Relaxed structures: P42/mnm SnO2(101) on I-42d CuBS2(103)

3 cells of SnO2(101) on 2 of CuBS2(103), with [010] along [010]; the film is strained by +4.7% and +1.4% in the plane and −2.2% along its normal. The learned potential PET-MAD placed the film on the substrate, for up to three pairs of terminations. DFT then relaxed up to 6 Å on each side of the interface, with the rest of the substrate held and the rest of the film rigid, and the same atoms of each slab alone.

The interface (28 B, 28 Cu, 84 O, 56 S and 42 Sn atoms), relaxed in r2SCAN+rVV10:
238
Lattice="4.9743 0 0 0 17.4331 0 0 0 50.4" pbc="T T F"
S 4.238 2.292 7.142
S 1.751 11.009 7.142
Cu 2.61 3.634 7.385
Cu 0.122 12.35 7.385
S 1.152 7.346 7.524
S 3.639 16.063 7.524
Cu 2.885 0.681 7.899
Cu 0.398 9.398 7.899
S 0.986 4.412 8.52
S 3.473 13.129 8.52
B 0.377 6.157 8.581
B 2.864 14.873 8.581
B 4.932 2.713 8.848
B 2.445 11.429 8.848
S 1.232 1.282 9.309
Cu 2.366 8.104 9.34
S 3.719 9.999 9.309
Cu 4.853 16.821 9.34
S 4.014 6.516 9.849
S 1.527 15.232 9.849
Cu 2.5 4.856 10.141
Cu 0.013 13.572 10.141
S 3.738 2.974 10.367
S 1.251 11.691 10.367
B 2.47 1.548 10.792
B 4.957 10.265 10.792
S 0.994 8.628 11.114
S 3.481 17.345 11.114
B 4.972 7.001 11.474
B 2.485 15.717 11.474
S 1.248 5.566 11.905
S 3.735 14.282 11.905
Cu 0.002 3.692 12.1
Cu 2.489 12.409 12.1
S 1.507 2.048 12.414
S 3.994 10.764 12.414
Cu 0 0.401 12.735
Cu 2.487 9.117 12.735
S 3.731 7.245 12.921
S 1.244 15.962 12.921
B 2.487 5.824 13.378
B 0 14.54 13.378
S 3.468 4.177 13.699
S 0.981 12.893 13.699
B 2.487 2.53 14.021
B 0 11.246 14.021
S 3.731 1.108 14.478
S 1.244 9.825 14.478
Cu 0 7.953 14.664
Cu 2.487 16.669 14.664
S 1.507 6.306 14.985
S 3.994 15.022 14.985
Cu 0 4.659 15.307
Cu 2.487 13.375 15.307
S 1.244 2.787 15.492
S 3.731 11.504 15.492
B 0 1.365 15.95
B 2.487 10.082 15.95
S 3.468 8.435 16.271
S 0.981 17.151 16.271
B 2.487 6.788 16.592
B 0 15.505 16.592
S 3.731 5.366 17.05
S 1.244 14.083 17.05
Cu 2.487 3.494 17.235
Cu 0 12.211 17.235
S 3.994 1.847 17.557
S 1.507 10.564 17.557
Cu 2.487 0.2 17.878
Cu 0 8.917 17.878
S 1.244 7.045 18.064
S 3.731 15.762 18.064
B 0 5.623 18.521
B 2.487 14.34 18.521
S 0.981 3.976 18.842
S 3.468 12.693 18.842
B 4.957 2.33 19.18
B 2.499 11.031 19.168
S 1.225 0.908 19.602
S 3.754 9.616 19.624
Cu 2.489 7.758 19.801
Cu 4.964 16.48 19.795
S 3.997 6.122 20.129
S 1.509 14.84 20.121
Cu 0.006 13.169 20.444
Cu 2.467 4.488 20.483
S 3.679 2.591 20.641
S 1.267 11.293 20.632
B 2.415 1.172 21.111
B 0.03 9.871 21.123
S 1.031 8.219 21.44
S 3.469 16.984 21.4
B 0.016 6.628 21.733
B 2.501 15.38 21.718
S 1.152 5.096 22.188
S 3.707 13.874 22.166
Cu 2.615 11.925 22.325
Cu 4.839 3.293 22.449
S 1.359 1.634 22.659
S 4.086 10.307 22.726
Cu 2.579 8.591 23.041
B 2.707 5.175 23.14
B 0.302 13.982 23.089
Cu 4.927 17.372 23.084
S 3.76 6.712 23.246
S 1.29 15.542 23.215
S 1.117 12.576 23.878
S 3.355 3.754 24.089
B 2.25 2.092 24.378
B 0.17 10.919 24.419
S 3.422 0.609 24.623
S 1.717 9.819 24.677
O 1.33 2.273 25.395
O 4.315 10.961 25.511
O 0.443 7.575 26.145
O 0.169 4.664 26.196
O 0.21 16.374 26.161
O 0.402 13.439 26.298
Sn 3.992 0.336 26.931
Sn 1.634 3.534 26.909
Sn 1.551 9.022 26.935
Sn 4.295 6.231 27.011
Sn 3.947 12.237 26.978
Sn 1.301 15.006 27.039
O 3.156 2.265 27.623
O 2.439 10.976 27.649
O 2.613 5.193 27.662
O 3.106 7.967 27.688
O 2.948 13.903 27.685
O 2.501 16.663 27.747
O 0.081 0.757 28.646
O 0.697 3.594 28.748
O 0.525 9.463 28.655
O 0.097 6.533 28.847
O 4.882 12.303 28.798
O 0.491 15.272 28.863
Sn 4.073 2.4 29.474
Sn 1.606 5.29 29.544
Sn 4.028 8.209 29.521
Sn 1.516 11.113 29.486
Sn 1.546 16.934 29.535
Sn 3.969 14.018 29.553
O 2.52 1.187 30.271
O 3.128 4.089 30.264
O 2.532 6.982 30.304
O 3.058 9.89 30.273
O 2.456 12.804 30.274
O 3.036 15.699 30.323
O 0.028 2.559 31.32
O 0.575 5.467 31.32
O 0.028 8.37 31.32
O 0.575 11.278 31.32
O 0.028 14.182 31.32
O 0.575 17.089 31.32
Sn 1.546 1.318 32.107
Sn 4.033 4.224 32.106
Sn 1.546 7.129 32.107
Sn 4.033 10.035 32.106
Sn 1.546 12.94 32.107
Sn 4.033 15.846 32.106
O 3.062 0.077 32.893
O 2.514 2.985 32.892
O 3.062 5.888 32.893
O 2.514 8.796 32.892
O 3.062 11.699 32.893
O 2.514 14.607 32.892
O 0.575 1.472 33.917
O 0.028 4.376 33.918
O 0.575 7.284 33.917
O 0.028 10.187 33.918
O 0.575 13.095 33.917
O 0.028 15.998 33.918
Sn 4.033 0.23 34.704
Sn 1.546 3.135 34.704
Sn 4.033 6.041 34.704
Sn 1.546 8.946 34.704
Sn 4.033 11.852 34.704
Sn 1.546 14.757 34.704
O 3.062 1.894 35.49
O 2.514 4.801 35.489
O 3.062 7.705 35.49
O 2.514 10.612 35.489
O 3.062 13.516 35.49
O 2.514 16.423 35.489
O 0.028 0.382 36.516
O 0.575 3.289 36.515
O 0.028 6.193 36.516
O 0.575 9.1 36.515
O 0.028 12.004 36.516
O 0.575 14.911 36.515
Sn 4.033 2.046 37.302
Sn 1.546 4.951 37.302
Sn 4.033 7.857 37.302
Sn 1.546 10.762 37.302
Sn 4.033 13.668 37.302
Sn 1.546 16.573 37.302
O 2.514 0.807 38.087
O 3.062 3.711 38.088
O 2.514 6.618 38.087
O 3.062 9.522 38.088
O 2.514 12.429 38.087
O 3.062 15.333 38.088
O 0.019 2.187 39.117
O 0.583 5.094 39.117
O 0.019 7.998 39.117
O 0.583 10.905 39.117
O 0.019 13.809 39.117
O 0.583 16.716 39.117
Sn 1.514 0.963 39.901
Sn 4.066 3.868 39.901
Sn 1.514 6.774 39.901
Sn 4.066 9.679 39.901
Sn 1.514 12.585 39.901
Sn 4.066 15.49 39.901
O 2.514 2.644 40.581
O 3.065 5.549 40.582
O 2.514 8.455 40.581
O 3.065 11.36 40.582
O 2.514 14.266 40.581
O 3.065 17.171 40.582
O 0.594 1.149 41.784
O 0.009 4.051 41.785
O 0.594 6.96 41.784
O 0.009 9.862 41.785
O 0.594 12.771 41.784
O 0.009 15.673 41.785
Sn 1.748 2.867 42.44
Sn 3.834 5.772 42.441
Sn 1.748 8.678 42.44
Sn 3.834 11.583 42.441
Sn 1.748 14.489 42.44
Sn 3.834 17.394 42.441
O 3.083 1.584 43.276
O 2.493 4.494 43.269
O 3.083 7.395 43.276
O 2.493 10.305 43.269
O 3.083 13.206 43.276
O 2.493 16.116 43.269

The strained slab of P42/mnm SnO2(101) alone (84 O and 42 Sn atoms), relaxed in r2SCAN+rVV10:
126
Lattice="4.9743 0 0 0 17.4331 0 0 0 30.24" pbc="T T F"
O 0.595 1.81 6.557
O 0.009 4.716 6.558
O 0.595 7.621 6.557
O 0.009 10.527 6.557
O 0.595 13.432 6.557
O 0.009 16.338 6.558
Sn 4.234 0.527 7.388
Sn 1.344 3.433 7.388
Sn 4.234 6.339 7.387
Sn 1.344 9.244 7.387
Sn 4.234 12.149 7.388
Sn 1.344 15.055 7.388
O 3.083 2.238 8.04
O 2.494 5.144 8.04
O 3.083 8.049 8.04
O 2.494 10.954 8.04
O 3.083 13.859 8.041
O 2.494 16.765 8.04
O 0.026 0.737 9.24
O 0.578 3.642 9.24
O 0.026 6.548 9.24
O 0.578 9.453 9.24
O 0.026 12.359 9.24
O 0.578 15.264 9.24
Sn 3.999 2.423 9.927
Sn 1.579 5.329 9.927
Sn 3.999 8.234 9.927
Sn 1.578 11.139 9.927
Sn 3.999 14.045 9.927
Sn 1.579 16.95 9.927
O 2.507 1.202 10.705
O 3.071 4.107 10.705
O 2.507 7.013 10.705
O 3.071 9.918 10.705
O 2.506 12.824 10.705
O 3.071 15.729 10.705
O 0.028 2.578 11.736
O 0.575 5.486 11.735
O 0.028 8.389 11.736
O 0.575 11.297 11.735
O 0.028 14.2 11.736
O 0.575 17.108 11.735
Sn 1.546 1.337 12.522
Sn 4.033 4.243 12.522
Sn 1.546 7.148 12.522
Sn 4.033 10.054 12.522
Sn 1.546 12.959 12.522
Sn 4.033 15.865 12.522
O 3.062 0.096 13.308
O 2.514 3.003 13.307
O 3.062 5.907 13.308
O 2.514 8.814 13.307
O 3.062 11.718 13.308
O 2.514 14.625 13.307
O 0.575 1.491 14.333
O 0.028 4.395 14.334
O 0.575 7.302 14.333
O 0.028 10.206 14.334
O 0.575 13.113 14.333
O 0.028 16.017 14.334
Sn 4.033 0.248 15.12
Sn 1.546 3.154 15.12
Sn 4.033 6.059 15.12
Sn 1.546 8.964 15.12
Sn 4.033 11.87 15.12
Sn 1.546 14.776 15.12
O 3.062 1.913 15.906
O 2.514 4.82 15.905
O 3.062 7.724 15.906
O 2.514 10.631 15.905
O 3.062 13.535 15.906
O 2.514 16.442 15.905
O 0.028 0.401 16.931
O 0.575 3.308 16.93
O 0.028 6.212 16.931
O 0.575 9.119 16.93
O 0.028 12.023 16.931
O 0.575 14.93 16.93
Sn 4.033 2.065 17.717
Sn 1.546 4.97 17.718
Sn 4.033 7.876 17.717
Sn 1.546 10.781 17.718
Sn 4.033 13.687 17.717
Sn 1.546 16.592 17.718
O 2.514 0.826 18.502
O 3.062 3.729 18.503
O 2.514 6.637 18.502
O 3.062 9.54 18.503
O 2.514 12.448 18.502
O 3.062 15.351 18.503
O 0.019 2.206 19.532
O 0.583 5.113 19.533
O 0.019 8.017 19.532
O 0.583 10.924 19.533
O 0.019 13.828 19.532
O 0.583 16.735 19.533
Sn 1.514 0.981 20.316
Sn 4.066 3.887 20.316
Sn 1.514 6.792 20.316
Sn 4.066 9.698 20.316
Sn 1.514 12.603 20.316
Sn 4.066 15.509 20.316
O 2.514 2.663 20.997
O 3.065 5.568 20.998
O 2.514 8.474 20.997
O 3.065 11.379 20.998
O 2.514 14.285 20.997
O 3.065 17.19 20.998
O 0.594 1.168 22.199
O 0.009 4.07 22.201
O 0.594 6.979 22.199
O 0.009 9.881 22.201
O 0.594 12.79 22.199
O 0.009 15.692 22.201
Sn 1.748 2.885 22.856
Sn 3.834 5.791 22.856
Sn 1.748 8.697 22.856
Sn 3.834 11.602 22.856
Sn 1.748 14.508 22.856
Sn 3.834 17.413 22.856
O 3.083 1.603 23.691
O 2.493 4.513 23.685
O 3.083 7.414 23.691
O 2.493 10.324 23.685
O 3.083 13.225 23.691
O 2.493 16.135 23.685

The interface (28 B, 28 Cu, 84 O, 56 S and 42 Sn atoms), relaxed in r2SCAN+rVV10:
238
Lattice="4.9743 0 0 0 17.4331 0 0 0 50.4" pbc="T T F"
S 1.217 3.011 6.878
S 3.704 11.728 6.878
S 0.95 0.048 7.681
S 3.437 8.765 7.681
B 0.415 1.846 7.889
B 2.902 10.563 7.889
Cu 2.372 3.895 8.604
S 3.719 5.816 8.59
Cu 4.859 12.611 8.604
S 1.231 14.533 8.59
B 2.723 7.382 8.709
B 0.236 16.099 8.709
S 4.021 2.274 9.122
S 1.534 10.991 9.122
Cu 2.428 0.672 9.365
Cu 4.916 9.389 9.365
S 1.145 7.501 9.6
S 3.632 16.218 9.6
B 4.961 5.953 10.073
B 2.474 14.669 10.073
S 1.003 4.37 10.372
S 3.49 13.086 10.372
B 4.944 2.75 10.736
B 2.457 11.467 10.736
S 1.23 1.325 11.168
S 3.717 10.041 11.168
Cu 2.493 8.133 11.299
Cu 0.006 16.85 11.299
S 3.993 6.484 11.68
S 1.506 15.2 11.68
Cu 2.47 4.859 12
Cu 4.957 13.575 12
S 3.721 2.995 12.2
S 1.234 11.712 12.2
B 2.487 1.565 12.636
B 0 10.282 12.636
S 0.981 8.635 12.958
S 3.468 17.352 12.958
B 0 6.988 13.279
B 2.487 15.705 13.279
S 1.244 5.566 13.736
S 3.731 14.283 13.736
Cu 0 3.695 13.922
Cu 2.487 12.411 13.922
S 1.507 2.048 14.243
S 3.994 10.764 14.243
Cu 0 0.401 14.565
Cu 2.487 9.117 14.565
S 3.731 7.245 14.75
S 1.244 15.962 14.75
B 2.487 5.824 15.208
B 0 14.54 15.208
S 3.468 4.177 15.529
S 0.981 12.893 15.529
B 2.487 2.53 15.85
B 0 11.246 15.85
S 3.731 1.108 16.308
S 1.244 9.825 16.308
Cu 0 7.953 16.493
Cu 2.487 16.669 16.493
S 1.507 6.306 16.815
S 3.994 15.022 16.815
Cu 0 4.659 17.136
Cu 2.487 13.375 17.136
S 1.244 2.787 17.322
S 3.731 11.504 17.322
B 0 1.365 17.779
B 2.487 10.082 17.779
S 3.468 8.435 18.101
S 0.981 17.151 18.101
B 2.487 6.788 18.422
B 0 15.505 18.422
S 3.731 5.366 18.879
S 1.244 14.083 18.879
Cu 2.487 3.494 19.065
Cu 0 12.211 19.065
S 4.032 1.863 19.403
S 1.49 10.58 19.411
Cu 2.545 0.188 19.648
Cu 4.942 8.95 19.731
S 1.225 7.056 19.874
S 3.745 15.753 19.913
B 4.967 5.617 20.315
B 2.472 14.322 20.348
S 1.031 3.995 20.663
S 3.465 12.707 20.74
B 0.101 2.345 21.005
B 2.417 11.089 21.066
S 1.365 0.889 21.406
S 3.646 9.641 21.463
Cu 2.421 7.776 21.645
Cu 0.074 16.474 21.633
S 3.987 6.134 21.901
S 1.534 14.818 21.987
Cu 2.544 4.37 22.312
S 3.905 2.579 22.52
S 1.103 11.352 22.546
Cu 4.776 13.287 22.585
B 2.655 1.14 22.858
B 4.833 9.882 22.955
B 0.386 6.535 23.091
S 0.941 8.287 23.269
B 2.857 15.154 23.273
S 3.64 16.868 23.339
S 1.328 5.331 23.973
Cu 0.333 3.323 24.233
S 1.776 1.634 24.391
Cu 2.2 11.928 24.414
S 3.447 13.888 24.379
S 3.859 10.332 24.586
Cu 0.153 0.02 24.802
Cu 2.106 9.17 25.022
O 1.251 11.674 26.245
O 0.385 2.922 26.34
O 0.811 8.739 26.392
O 0.658 14.53 26.396
O 1.028 17.36 26.502
O 1.111 5.774 26.591
Sn 1.97 1.63 27.106
Sn 4.754 10.373 27.06
Sn 2.001 13.266 27.186
Sn 4.694 4.516 27.292
Sn 2.004 7.367 27.302
Sn 4.687 16.03 27.267
O 2.971 3.378 27.844
O 3.689 12.092 27.817
O 3.581 0.408 27.868
O 3.645 6.245 27.914
O 3.151 9.125 27.9
O 3.055 14.951 27.911
O 0.623 10.578 28.927
O 1.11 1.83 28.956
O 1.165 13.434 29.032
O 0.513 4.689 29.126
O 1.133 7.658 29.084
O 0.55 16.323 29.08
Sn 4.559 0.607 29.727
Sn 2.135 9.354 29.731
Sn 4.587 12.22 29.724
Sn 2.099 3.487 29.753
Sn 4.559 6.424 29.787
Sn 2.119 15.124 29.776
O 3.624 2.292 30.508
O 3.033 5.198 30.514
O 3.617 8.108 30.535
O 3.07 11.024 30.51
O 3.643 13.909 30.512
O 3.053 16.822 30.522
O 0.581 0.765 31.556
O 1.128 3.673 31.555
O 0.581 6.576 31.556
O 1.128 9.484 31.555
O 0.581 12.387 31.556
O 1.128 15.295 31.555
Sn 4.586 2.43 32.342
Sn 2.099 5.335 32.342
Sn 4.586 8.241 32.342
Sn 2.099 11.146 32.342
Sn 4.586 14.052 32.342
Sn 2.099 16.957 32.342
O 3.067 1.19 33.127
O 3.616 4.094 33.128
O 3.067 7.002 33.127
O 3.616 9.905 33.128
O 3.067 12.812 33.127
O 3.616 15.716 33.128
O 0.581 2.582 34.153
O 1.128 5.489 34.153
O 0.581 8.393 34.153
O 1.128 11.3 34.153
O 0.581 14.204 34.153
O 1.128 17.111 34.153
Sn 2.099 1.341 34.94
Sn 4.586 4.247 34.94
Sn 2.099 7.152 34.94
Sn 4.586 10.057 34.94
Sn 2.099 12.963 34.94
Sn 4.586 15.869 34.94
O 3.616 0.1 35.725
O 3.067 3.007 35.724
O 3.616 5.911 35.725
O 3.067 8.818 35.724
O 3.616 11.722 35.725
O 3.067 14.629 35.724
O 1.128 1.495 36.75
O 0.581 4.399 36.751
O 1.128 7.306 36.75
O 0.581 10.21 36.751
O 1.128 13.117 36.75
O 0.581 16.021 36.751
Sn 4.586 0.252 37.537
Sn 2.099 3.157 37.537
Sn 4.586 6.063 37.537
Sn 2.099 8.968 37.537
Sn 4.586 11.874 37.537
Sn 2.099 14.779 37.537
O 3.616 1.916 38.323
O 3.067 4.824 38.322
O 3.616 7.728 38.323
O 3.067 10.635 38.322
O 3.616 13.539 38.323
O 3.067 16.446 38.322
O 0.572 0.393 39.352
O 1.137 3.3 39.352
O 0.572 6.204 39.352
O 1.137 9.111 39.352
O 0.572 12.015 39.352
O 1.137 14.922 39.352
Sn 4.619 2.074 40.136
Sn 2.067 4.979 40.136
Sn 4.619 7.885 40.136
Sn 2.067 10.79 40.136
Sn 4.619 13.696 40.136
Sn 2.067 16.602 40.136
O 3.068 0.85 40.816
O 3.619 3.755 40.817
O 3.068 6.661 40.816
O 3.619 9.566 40.817
O 3.068 12.472 40.816
O 3.619 15.377 40.817
O 0.563 2.257 42.021
O 1.148 5.166 42.019
O 0.563 8.068 42.021
O 1.148 10.977 42.019
O 0.563 13.879 42.021
O 1.148 16.788 42.019
Sn 2.301 1.073 42.675
Sn 4.388 3.978 42.676
Sn 2.301 6.884 42.675
Sn 4.388 9.789 42.676
Sn 2.301 12.695 42.675
Sn 4.388 15.6 42.676
O 3.047 2.7 43.505
O 3.637 5.601 43.511
O 3.047 8.511 43.505
O 3.637 11.412 43.511
O 3.047 14.322 43.505
O 3.637 17.223 43.511
